Relaxed surfaces of YPt2B2C (I4/mmm)

Miller indices refer to the conventional cell with roughly a = 3.8 Å, c = 10.7 Å. A slab's termination, or an adsorbate's site, needn't be the most stable one. Unless it was free, the lattice is the bulk crystal's, which may come from another functional.

A (112) slab (6 B, 3 C, 6 Pt and 3 Y atoms), relaxed in RPBE:
18
Lattice="5.4012 0 0 0 6.0737 0 0 0 21.4589" pbc="T T F"
B 0 3.655 7.911
Pt 1.357 2.074 8.298
Pt 4.045 2.074 8.298
C 0 5.052 8.323
Y 2.701 4.905 8.526
B 0 0.37 8.902
B 2.701 2.374 9.951
Pt 1.354 0.635 10.729
Pt 4.048 0.635 10.729
Y 0 3.672 10.729
C 2.701 3.672 10.729
B 2.701 4.971 11.508
B 0 0.9 12.557
Y 2.701 2.439 12.933
C 0 2.292 13.136
Pt 1.357 5.27 13.161
Pt 4.045 5.27 13.161
B 0 3.689 13.548

A (112) slab with H added as an adsorbate (6 B, 3 C, 1 H, 6 Pt and 3 Y atoms), relaxed in RPBE with the first 11 atoms held:
19
Lattice="5.4012 0 0 0 6.0737 0 0 0 21.4589" pbc="T T F"
B 0 3.655 6.661
Pt 1.357 2.074 7.048
Pt 4.045 2.074 7.048
C 0 5.052 7.073
Y 2.701 4.905 7.276
B 0 0.37 7.652
B 2.701 2.374 8.701
Pt 1.354 0.635 9.479
Pt 4.048 0.635 9.479
Y 0 3.672 9.479
C 2.701 3.672 9.479
B 2.701 5.02 10.162
B 0 0.948 11.269
Y 2.7 2.429 11.665
C 0 2.31 11.908
Pt 1.346 5.307 11.935
Pt 4.056 5.306 11.934
B 0.001 3.699 12.306
H 2.701 4.728 12.952

A (112) slab with H added as an adsorbate (6 B, 3 C, 1 H, 6 Pt and 3 Y atoms), relaxed in RPBE with the first 11 atoms held:
19
Lattice="5.4012 0 0 0 6.0737 0 0 0 21.4589" pbc="T T F"
B 0 3.655 6.661
Pt 1.357 2.074 7.048
Pt 4.045 2.074 7.048
C 0 5.052 7.073
Y 2.701 4.905 7.276
B 0 0.37 7.652
B 2.701 2.374 8.701
Pt 1.354 0.635 9.479
Pt 4.048 0.635 9.479
Y 0 3.672 9.479
C 2.701 3.672 9.479
B 2.701 4.951 10.282
B 0 0.922 11.32
Y 2.701 2.389 11.67
C 0 2.285 11.912
Pt 1.352 5.245 11.9
Pt 4.049 5.245 11.9
B 0 3.626 12.621
H 0 3.707 13.843

A (112) slab (8 B, 4 C, 8 Pt and 4 Y atoms), relaxed in RPBE:
24
Lattice="5.4012 0 0 0 6.0737 0 0 0 23.8778" pbc="T T F"
B 0 3.683 7.865
Pt 1.345 2.115 8.339
Pt 4.056 2.115 8.339
C 0 5.08 8.273
Y 2.701 4.907 8.479
B 0 0.377 8.878
B 2.701 2.384 9.999
Pt 1.352 0.617 10.697
Pt 4.049 0.617 10.697
Y 0 3.644 10.764
C 2.701 3.667 10.797
B 2.701 5.026 11.425
B 0 1.117 12.453
C 0 2.476 13.081
Y 2.701 2.499 13.114
Pt 1.348 5.526 13.181
Pt 4.053 5.526 13.181
B 0 3.759 13.879
B 2.701 5.766 15
Y 0 1.237 15.399
Pt 1.355 4.028 15.539
Pt 4.046 4.028 15.539
C 2.701 1.064 15.605
B 2.701 2.46 16.013

A (112) slab with CO added as an adsorbate (16 B, 9 C, 1 O, 16 Pt and 8 Y atoms), relaxed in RPBE with the first 24 atoms held:
50
Lattice="5.4012 6.0737 0 -5.4012 6.0737 0 0 0 23.8778" pbc="T T F"
B 0 3.683 6.615
B 0 9.757 6.615
C 0 5.08 7.023
C 0 11.153 7.023
Pt -1.345 2.115 7.089
Pt 1.345 2.115 7.089
Pt -1.345 8.189 7.089
Pt 1.345 8.189 7.089
Y -2.701 4.907 7.229
Y 2.701 4.907 7.229
B 0 0.377 7.628
B 0 6.451 7.628
B -2.701 8.458 8.749
B 2.701 8.458 8.749
Pt -4.049 6.691 9.447
Pt -1.352 6.691 9.447
Pt 1.352 6.691 9.447
Pt 4.049 6.691 9.447
Y 0 3.644 9.514
C -2.701 3.667 9.547
C 2.701 3.667 9.547
Y 0 9.718 9.514
B -2.701 5.026 10.175
B 2.701 5.026 10.175
B 0.003 1.142 11.202
B 0.011 7.189 11.205
C 0 8.548 11.834
C 0.021 2.484 11.861
Pt -4.058 5.511 11.907
Pt -1.342 5.544 11.917
Pt 4.055 5.564 11.93
Y -2.73 8.598 11.867
Y 2.685 8.571 11.866
Pt 1.353 5.477 11.968
B 0.01 9.832 12.625
B 0.091 3.75 12.678
B -2.711 5.771 13.716
B 2.732 5.868 13.744
Y 0.016 1.295 14.125
Y -0.012 7.321 14.154
Pt -1.368 4.1 14.272
C -2.736 7.159 14.292
C 2.734 7.244 14.3
Pt -1.362 10.142 14.266
Pt 1.337 10.145 14.295
Pt 1.314 4.22 14.558
B -2.706 8.561 14.615
B 2.718 8.623 14.756
C 1.067 4.722 16.387
O 0.909 4.853 17.533

A (112) slab with CO added as an adsorbate (16 B, 9 C, 1 O, 16 Pt and 8 Y atoms), relaxed in RPBE with the first 24 atoms held:
50
Lattice="5.4012 6.0737 0 -5.4012 6.0737 0 0 0 23.8778" pbc="T T F"
B 0 3.683 6.615
B 0 9.757 6.615
C 0 5.08 7.023
C 0 11.153 7.023
Pt -1.345 2.115 7.089
Pt 1.345 2.115 7.089
Pt -1.345 8.189 7.089
Pt 1.345 8.189 7.089
Y -2.701 4.907 7.229
Y 2.701 4.907 7.229
B 0 0.377 7.628
B 0 6.451 7.628
B -2.701 8.458 8.749
B 2.701 8.458 8.749
Pt -4.049 6.691 9.447
Pt -1.352 6.691 9.447
Pt 1.352 6.691 9.447
Pt 4.049 6.691 9.447
Y 0 3.644 9.514
C -2.701 3.667 9.547
C 2.701 3.667 9.547
Y 0 9.718 9.514
B -2.701 5.026 10.175
B 2.701 5.026 10.175
B 0 1.149 11.202
B 0.001 7.195 11.209
C -0.001 2.501 11.843
Pt -4.049 5.5 11.934
Pt 4.048 5.501 11.934
Pt -1.349 5.558 11.924
Pt 1.347 5.555 11.924
C 0 8.539 11.858
Y -2.68 8.57 11.865
Y 2.678 8.57 11.864
B -0.002 9.877 12.516
B -0.003 3.787 12.631
B -2.711 5.854 13.761
B 2.706 5.853 13.761
Y -0.003 1.295 14.144
Pt -1.352 4.141 14.287
Pt 1.343 4.143 14.292
C -2.712 7.237 14.319
C 2.706 7.237 14.316
Y -0.001 7.268 14.274
Pt -1.33 10.207 14.371
Pt 1.323 10.208 14.374
B -2.777 8.631 14.677
B 2.77 8.631 14.675
C -0.005 9.454 15.738
O -0.004 8.436 16.439

A (001) slab (12 B, 6 C, 12 Pt and 6 Y atoms), relaxed in r2SCAN:
36
Lattice="5.3429 0 0 0 5.3429 0 0 0 31.5014" pbc="T T F"
Pt 1.336 1.336 7.892
Pt 1.336 4.007 7.892
B 0.254 0 8.971
B 2.418 2.671 8.971
C 5.161 0 10.345
C 2.854 2.671 10.345
Y 2.656 0 10.361
Y 0.016 2.671 10.361
B 5.291 0 11.833
B 2.724 2.671 11.833
Pt 1.336 1.336 12.953
Pt 1.336 4.007 12.953
Pt 4.007 1.336 13.136
Pt 4.007 4.007 13.136
B 2.638 0 14.281
B 0.033 2.671 14.281
Y 0.019 0 15.751
C 2.587 0 15.751
C 0.084 2.671 15.751
Y 2.652 2.671 15.751
B 2.638 0 17.22
B 0.033 2.671 17.22
Pt 4.007 1.336 18.365
Pt 4.007 4.007 18.365
Pt 1.336 1.336 18.548
Pt 1.336 4.007 18.548
B 5.291 0 19.668
B 2.724 2.671 19.668
Y 2.656 0 21.141
Y 0.016 2.671 21.141
C 5.161 0 21.157
C 2.854 2.671 21.157
B 0.254 0 22.53
B 2.418 2.671 22.53
Pt 1.336 1.336 23.609
Pt 1.336 4.007 23.609

A (213) slab (14 B, 7 C, 14 Pt and 7 Y atoms), relaxed in r2SCAN with the first 15 atoms held:
42
Lattice="6.0251 0 0 1.1845 8.3645 0 0 0 25.867" pbc="T T F"
Pt 1.828 3.154 11.091
C 4.841 4.434 11.474
Pt 1.828 5.714 11.856
B 6.159 4.247 12.099
Y 4.841 6.993 12.239
B 2.337 1.375 12.378
Pt 1.828 8.273 12.621
C 3.656 1.189 13.003
Pt 0.644 2.469 13.386
B 4.975 1.002 13.628
Y 3.656 3.748 13.768
B 2.337 6.495 13.908
Pt 6.669 5.028 14.151
C 3.656 6.308 14.533
Pt 6.669 7.588 14.915
Y 0.1 0.301 7.968
B 4.796 2.677 8.001
Pt 3.332 1.206 8.199
C 6.2 2.64 8.398
Pt 3.227 3.845 8.8
B 1.546 2.425 8.967
B 4.837 7.744 9.136
Y 6.057 4.974 9.336
Pt 3.231 6.427 9.539
C 6.112 7.529 9.869
Pt 1.768 0.619 10.316
B 1.42 7.425 10.517
Y 4.774 1.891 10.804
B 3.533 4.638 10.767
B 4.947 6.092 15.245
Y 2.399 0.573 15.369
B 1.059 3.291 15.476
Pt 5.487 1.777 15.672
C 2.426 3.13 16.015
Pt 5.281 4.314 16.406
B 3.728 2.93 16.668
Y 2.421 5.65 16.694
B 6.886 8.353 17.032
Pt 5.221 6.847 17.194
C 2.238 8.077 17.527
Pt 3.947 1.082 17.746
B 3.604 7.954 17.931

A (101) slab (16 B, 8 C, 16 Pt and 8 Y atoms), relaxed in r2SCAN:
48
Lattice="6.0251 0 0 2.369 7.1751 0 0 0 29.5646" pbc="T T F"
Y 0.014 0.014 8.064
Pt 3.272 0.868 8.572
Pt 4.475 4.518 8.682
B 4.742 2.357 8.869
B 6.036 6.009 8.887
C 6.026 1.942 9.505
C 7.327 5.6 9.503
B 1.383 1.554 9.875
B 2.65 5.068 9.865
Pt 2.953 2.963 10.267
Pt 4.184 6.617 10.328
Y 6.079 3.972 11.094
Y 4.799 0.41 11.315
Pt 3.063 4.957 12.11
Pt 1.868 1.374 12.153
B 3.498 2.829 12.451
B 4.701 6.395 12.509
C 4.818 2.407 12.981
C 6.013 5.956 13.015
B 6.136 1.956 13.47
B 7.346 5.531 13.484
Pt 1.782 3.395 13.878
Pt 2.955 6.979 13.875
Y 4.851 4.36 14.738
Y 3.645 0.792 14.827
Pt 0.69 1.757 15.686
Pt 1.886 5.348 15.69
B 2.361 3.196 16.095
B 3.52 6.796 16.081
C 4.852 6.371 16.549
C 3.679 2.745 16.584
B 4.998 2.323 17.114
B 6.165 5.931 17.056
Pt 6.628 3.778 17.412
Pt 5.433 0.194 17.455
Y 3.698 4.742 18.249
Y 2.418 1.179 18.47
Pt 6.682 5.71 19.237
Pt 5.543 2.189 19.297
B 5.846 0.084 19.7
B 7.114 3.598 19.689
C 2.47 3.21 20.06
C 3.539 6.727 20.062
B 3.754 2.794 20.696
B 4.83 6.318 20.677
Pt 4.022 0.634 20.882
Pt 5.225 4.284 20.992
Y 2.458 5.138 21.501

A (314) slab (20 B, 10 C, 20 Pt and 10 Y atoms), relaxed in r2SCAN:
60
Lattice="6.0251 0 0 2.369 11.7099 0 0 0 26.3236" pbc="T T F"
Pt 4.555 9.475 7.935
B 6.086 10.961 7.934
C 7.451 10.797 8.33
Y 6.081 5.086 8.561
Pt 2.106 0.294 8.791
B 4.739 7.487 8.755
B 2.809 10.464 8.769
Pt 3.256 6.01 8.887
C 6.039 7.274 9.45
Y 4.862 1.314 9.516
B 3.635 4.111 9.625
Pt 2.042 2.74 9.871
B 7.428 7.034 9.925
Pt 2.966 8.522 9.861
C 4.917 3.828 10.326
Y 6.057 9.67 10.381
B 2.352 0.779 10.836
B 6.239 3.581 10.961
Pt 1.784 5.141 10.981
Pt 3.062 10.981 10.972
C 3.619 0.494 11.583
Y 4.803 6.333 11.585
Pt 0.588 1.713 12.024
B 3.513 9.048 11.964
B 4.964 0.209 12.134
Pt 1.865 7.559 12.1
Y 3.629 2.927 12.647
C 4.839 8.751 12.58
B 2.332 5.605 13.12
Pt 6.682 4.113 13.173
B 6.165 8.522 13.203
Pt 7.839 10.014 13.15
C 3.657 5.376 13.744
Y 4.868 11.2 13.676
B 1.164 2.208 14.19
Pt 6.632 6.568 14.223
Pt 5.539 0.704 14.3
B 4.984 5.079 14.36
C 2.509 1.924 14.741
Y 3.693 7.794 14.738
Pt 6.713 8.986 15.342
Pt 5.435 3.146 15.352
B 2.258 10.546 15.362
B 3.776 1.638 15.487
Y 2.44 4.457 15.942
C 3.579 10.299 15.998
B 7.093 7.093 16.399
Pt 5.53 5.605 16.463
Pt 6.454 11.387 16.453
B 4.861 10.016 16.698
Y 1.266 1.103 16.807
C 2.458 6.853 16.874
Pt 5.241 8.117 17.437
Pt 4.022 2.123 17.533
B 5.687 3.663 17.554
B 3.758 6.64 17.569
Y 2.415 9.041 17.762
C 1.045 3.33 17.994
B 2.41 3.166 18.39
Pt 3.941 4.652 18.389

A (323) slab (22 B, 11 C, 22 Pt and 11 Y atoms), relaxed in r2SCAN with the first 25 atoms held:
66
Lattice="8.0529 0 0 1.6957 9.5142 0 0 0 26.5266" pbc="T T F"
Pt 3.063 8.863 11.331
B 7.19 6.885 11.491
Y 6.28 0.316 11.582
B 7.066 3.261 11.674
Pt 3.14 1.283 11.834
C 8.053 2.25 12.086
Pt 4.913 3.218 12.337
B 0.987 1.239 12.497
Y 1.772 4.185 12.589
B 2.558 7.13 12.68
Pt 6.685 5.152 12.84
C 3.545 6.119 13.092
Pt 8.458 7.086 13.343
B 4.532 5.108 13.503
Y 5.317 8.054 13.595
B 4.407 1.485 13.687
Pt 2.177 9.021 13.846
C 5.394 0.474 14.098
Pt 2.254 1.441 14.349
B 8.077 8.977 14.509
Y 7.167 2.408 14.601
B 7.952 5.354 14.693
Pt 4.026 3.375 14.852
C 0.886 4.343 15.104
Pt 5.799 5.31 15.355
B 4.466 6.856 7.866
C 5.515 5.894 8.102
Pt 2.457 6.605 8.472
B 6.274 4.86 8.732
Y 7.122 7.744 8.765
Pt 4.132 8.663 8.808
B 6.26 1.077 8.889
C 7.304 0.093 9.044
Pt 4.235 1.03 9.34
B 1.955 8.547 9.378
Y 0.872 2.061 9.717
Pt 5.918 3.043 9.719
B 1.73 4.985 9.747
C 2.669 3.926 10.111
Pt 7.693 4.962 10.265
B 3.737 2.933 10.407
Y 4.402 5.889 10.556
B 5.239 8.929 10.605
Pt 1.272 6.95 10.839
C 6.184 7.898 11.129
Y 2.673 6.236 15.513
B 1.855 3.316 15.601
B 3.422 9.313 15.699
Pt 7.546 7.255 15.862
C 4.391 8.255 16.06
Pt 9.322 9.205 16.309
Y 4.568 0.67 16.596
B 5.381 7.27 16.599
B 5.156 3.688 16.789
Pt 1.208 1.698 16.931
C 6.199 2.675 17.148
Pt 2.986 3.674 17.384
B 7.23 1.699 17.515
Y 8.029 4.569 17.469
B 8.59 7.553 17.84
Pt 4.696 5.681 17.873
C 1.589 6.522 18.1
B 2.638 5.524 18.281
Y 3.312 8.277 18.344
Pt 6.443 7.657 18.391
Pt 8.392 9.503 18.731

A (312) slab (18 B, 9 C, 18 Pt and 9 Y atoms), relaxed in r2SCAN:
54
Lattice="6.0251 0 0 1.2871 10.9675 0 0 0 25.2677" pbc="T T F"
B 3.628 1.521 7.862
C 4.834 2.278 8.033
Pt 0.774 4.881 8.055
Pt 4.558 10.461 8.15
B 6.162 2.825 8.317
Y 2.445 7.707 8.301
B 6.101 9.139 8.833
Pt 1.777 1.594 8.938
Pt 5.628 7.096 9.01
Y 3.628 4.116 9.242
C 1.409 9.676 9.209
B 2.748 10.339 9.381
B 1.119 5.788 9.923
Y 4.934 0.759 10.22
Pt 0.625 3.542 10.344
C 2.469 6.296 10.331
Pt 4.289 8.973 10.338
B 3.832 6.817 10.614
B 2.305 2.266 11.076
Pt 1.887 0.172 11.436
C 3.617 2.884 11.416
Pt 5.457 5.631 11.426
Y 1.243 8.355 11.576
B 4.927 3.475 11.788
B 4.795 9.901 12.33
Pt 0.587 2.207 12.603
Y 2.472 4.972 12.634
C 6.128 10.456 12.634
Pt 4.356 7.738 12.664
B 0.148 0.043 12.938
B 6.041 6.469 13.48
Y 3.7 1.589 13.692
Pt 5.512 4.313 13.842
Pt 3.057 9.772 13.831
C 1.326 7.06 13.852
B 2.638 7.678 14.192
B 1.112 3.127 14.653
Pt 0.654 0.971 14.93
C 2.474 3.648 14.937
Pt 4.318 6.402 14.924
Y 6.035 9.185 15.048
B 3.825 4.156 15.345
B 3.483 10.573 15.887
Y 1.315 5.828 16.026
C 3.534 0.268 16.059
Pt 5.34 2.848 16.258
Pt 3.166 8.35 16.33
B 4.867 0.805 16.435
Y 2.498 2.238 16.967
B 4.806 7.119 16.95
Pt 1.672 10.451 17.118
Pt 4.169 5.063 17.212
C 6.135 7.666 17.234
B 1.315 8.423 17.405

A (323) slab (22 B, 11 C, 22 Pt and 11 Y atoms), relaxed in r2SCAN with the first 25 atoms held:
66
Lattice="8.0529 0 0 1.6957 9.5142 0 0 0 26.2751" pbc="T T F"
C 2.659 4.027 11.171
Pt 7.571 4.994 11.423
B 3.645 3.016 11.582
Y 4.431 5.961 11.674
B 5.217 8.907 11.766
Pt 1.291 6.928 11.926
C 6.204 7.896 12.177
Pt 3.063 8.863 12.429
B 7.19 6.885 12.589
Y 6.28 0.316 12.68
B 7.066 3.261 12.772
Pt 3.14 1.283 12.932
C 8.053 2.25 13.183
Pt 4.913 3.218 13.435
B 0.987 1.239 13.595
Y 1.772 4.185 13.687
B 2.558 7.13 13.778
Pt 6.685 5.152 13.938
C 3.545 6.119 14.19
Pt 8.458 7.086 14.441
B 4.532 5.108 14.601
Y 5.317 8.054 14.693
B 4.407 1.485 14.785
Pt 2.177 9.021 14.944
C 5.394 0.474 15.196
B 0.847 2.904 7.924
Y 0.174 0.128 7.98
Pt 5.028 0.77 8.041
C 1.909 1.921 8.112
Pt 6.873 2.722 8.371
B 2.885 0.932 8.597
Y 3.561 3.862 8.821
Pt 8.58 4.727 8.887
B 4.304 6.669 9.004
C 5.393 5.733 9.131
Pt 2.262 6.713 9.341
B 6.422 4.697 9.472
B 6.237 1.156 9.731
Y 7.044 7.686 9.736
Pt 4.041 8.686 9.771
C 7.218 0.147 10.242
Pt 4.008 1.134 10.456
B 1.848 8.584 10.554
B 1.691 5.059 10.682
Y 0.866 2.156 10.753
Pt 5.79 3.067 10.894
Pt 2.253 1.432 15.452
B 8.036 8.951 15.699
Y 7.195 2.502 15.792
Pt 3.998 3.374 15.88
B 7.881 5.429 15.854
C 0.892 4.418 16.115
Pt 5.68 5.307 16.584
Y 2.658 6.265 16.627
B 1.772 3.374 16.698
B 3.296 9.34 16.908
Pt 7.387 7.329 16.955
C 4.296 8.263 17.22
B 5.36 7.304 17.383
Pt 9.176 9.24 17.466
Y 4.446 0.634 17.563
B 5.175 3.536 17.744
Pt 1.131 1.729 17.948
C 6.085 2.481 18.16
Pt 3.101 3.578 18.327
B 7.159 1.553 18.428

A (114) slab (24 B, 12 C, 24 Pt and 12 Y atoms), relaxed in r2SCAN:
72
Lattice="5.3429 0 0 0 15.1937 0 0 0 26.6946" pbc="T T F"
C 0 3.835 7.982
Y 2.671 4.043 8.002
B 0 5.163 8.596
B 2.671 0.898 8.679
Pt 1.349 6.885 8.655
Pt 3.994 6.885 8.655
B 0 8.46 8.664
Pt 1.33 14.521 8.68
Pt 4.013 14.521 8.68
B 2.671 12.922 8.891
Y 0 1.999 9.47
C 2.671 2.111 9.482
C 0 9.537 9.609
Y 2.671 9.56 9.625
B 2.671 6.7 10.347
Pt 1.336 12.383 10.408
Pt 4.007 12.383 10.408
B 0 14.288 10.356
B 2.671 3.079 10.617
Pt 1.333 4.906 10.579
Pt 4.01 4.906 10.579
B 0 10.653 10.562
C 0 0.013 11.519
Y 2.671 0.125 11.462
Y 0 7.648 11.471
C 2.671 7.698 11.452
B 2.671 12.368 12.211
Pt 1.328 2.911 12.362
Pt 4.015 2.911 12.362
B 0 4.785 12.365
Pt 1.336 10.555 12.403
Pt 4.007 10.555 12.403
B 0 1.106 12.492
B 2.671 8.733 12.496
Y 0 13.4 13.333
C 2.671 13.41 13.251
C 0 5.786 13.444
Y 2.671 5.795 13.361
B 2.671 2.896 14.203
B 0 10.463 14.198
Pt 1.343 1.091 14.332
Pt 4 1.091 14.332
Pt 1.336 8.641 14.292
Pt 4.007 8.641 14.292
B 2.671 14.411 14.33
B 0 6.828 14.484
Y 0 3.877 15.232
C 2.671 3.989 15.175
C 0 11.498 15.242
Y 2.671 11.548 15.223
B 0 0.923 16.078
B 2.671 8.542 16.133
Pt 1.339 14.29 16.116
Pt 4.004 14.29 16.116
B 2.671 4.908 16.338
Pt 1.336 6.813 16.286
Pt 4.007 6.813 16.286
B 0 12.496 16.348
Y 0 9.636 17.07
C 2.671 9.658 17.085
C 0 1.891 17.213
Y 2.671 2.002 17.225
B 0 6.273 17.804
B 0 3.104 18.015
Pt 1.342 4.675 18.015
Pt 4.001 4.675 18.015
B 2.671 10.736 18.031
Pt 1.322 12.31 18.04
Pt 4.021 12.31 18.04
B 2.671 14.032 18.098
C 2.671 0.167 18.712
Y 0 15.153 18.693
